Relaxed crystal structures

Ca3GeBr2 (Immm), relaxed in r2SCAN+rVV10:
{"group": "Immm", "cell": {"a": 4.353, "b": 5.882, "c": 13.345}, "sites": [["Ca", "2a", 0, 0, 0], ["Ca", "4i", 0, 0, 0.3592], ["Ge", "2d", 0.5, 0, 0.5], ["Br", "4j", 0.5, 0, 0.1808]]}

Li2Ge2Te3 (R-3m), relaxed in r2SCAN+rVV10:
{"group": "R-3m", "cell": {"a": 4.349, "c": 31.793}, "sites": [["Te", "3a", 0, 0, 0], ["Ge", "6c", 0, 0, 0.3853], ["Te", "6c", 0, 0, 0.2276], ["Li", "6c", 0, 0, 0.1392]]}

Li4Ge3Te6 (C2), relaxed in r2SCAN+rVV10:
{"group": "C2", "cell": {"a": 7.224, "b": 12.572, "c": 7.859, "beta": 106.82}, "sites": [["Ge", "4c", 0.0534, 0, 0.1602], ["Ge", "2a", 0, 0.3251, 0], ["Li", "2a", 0, 0.6629, 0], ["Li", "2b", 0, 0.4628, 0.5], ["Li", "2b", 0, 0.1572, 0.5], ["Li", "2b", 0, 0.8475, 0.5], ["Te", "4c", 0.7418, 0.0017, 0.2564], ["Te", "4c", 0.2483, 0.1726, 0.2492], ["Te", "4c", 0.2474, 0.8267, 0.2493]]}

Sr2TiGeN4 (P4mm), relaxed in r2SCAN:
{"group": "P4mm", "cell": {"a": 3.837, "c": 7.75}, "sites": [["N", "2c", 0.5, 0, 0.5], ["Ti", "1a", 0, 0, 0.4036], ["N", "1a", 0, 0, 0.17], ["Sr", "1a", 0, 0, 0.8245], ["Ge", "1b", 0.5, 0.5, 0.5926], ["N", "1b", 0.5, 0.5, 0.8264], ["Sr", "1b", 0.5, 0.5, 0.1459]]}

Li2Mg2Ge2Te5 (P-3m1), relaxed in r2SCAN+rVV10:
{"group": "P-3m1", "cell": {"a": 4.282, "c": 17.39}, "sites": [["Te", "1a", 0, 0, 0], ["Ge", "2d", "1/3", "2/3", 0.0958], ["Te", "2d", "1/3", "2/3", 0.8045], ["Mg", "2c", 0, 0, 0.2928], ["Te", "2d", "1/3", "2/3", 0.388], ["Li", "2d", "1/3", "2/3", 0.55]]}

Li2Mg5Ge2Te8 (P-3m1), relaxed in r2SCAN+rVV10:
{"group": "P-3m1", "cell": {"a": 4.251, "c": 27.831}, "sites": [["Mg", "1a", 0, 0, 0], ["Te", "2d", "1/3", "2/3", 0.0607], ["Ge", "2c", 0, 0, 0.1238], ["Te", "2d", "1/3", "2/3", 0.8131], ["Mg", "2c", 0, 0, 0.2478], ["Te", "2d", "1/3", "2/3", 0.3086], ["Mg", "2c", 0, 0, 0.3702], ["Te", "2d", "1/3", "2/3", 0.5702], ["Li", "2d", "1/3", "2/3", 0.469]]}

Li4Ge4Te3Se3 (Cm), relaxed in r2SCAN+rVV10:
{"group": "Cm", "cell": {"a": 7.457, "b": 4.173, "c": 20.465, "beta": 96.1}, "sites": [["Te", "2a", 0, 0, 0], ["Te", "2a", 0.3851, 0, 0.1693], ["Te", "2a", 0.6104, 0, 0.8309], ["Ge", "2a", 0.7333, 0, 0.0847], ["Ge", "2a", 0.3465, 0, 0.9162], ["Ge", "2a", 0.1133, 0, 0.2536], ["Ge", "2a", 0.956, 0, 0.7474], ["Se", "2a", 0.7464, 0, 0.3315], ["Se", "2a", 0.1924, 0, 0.6664], ["Se", "2a", 0.4611, 0, 0.4992], ["Li", "2a", 0.4379, 0, 0.3724], ["Li", "2a", 0.5163, 0, 0.6279], ["Li", "2a", 0.7819, 0, 0.4589], ["Li", "2a", 0.1409, 0, 0.5406]]}

Li2Ca3Ge2Te6 (R-3m), relaxed in r2SCAN+rVV10:
{"group": "R-3m", "cell": {"a": 4.411, "c": 65.252}, "sites": [["Ca", "3a", 0, 0, 0], ["Te", "6c", 0, 0, 0.3623], ["Ge", "6c", 0, 0, 0.2788], ["Te", "6c", 0, 0, 0.08], ["Ca", "6c", 0, 0, 0.4424], ["Te", "6c", 0, 0, 0.1957], ["Li", "6c", 0, 0, 0.1527]]}
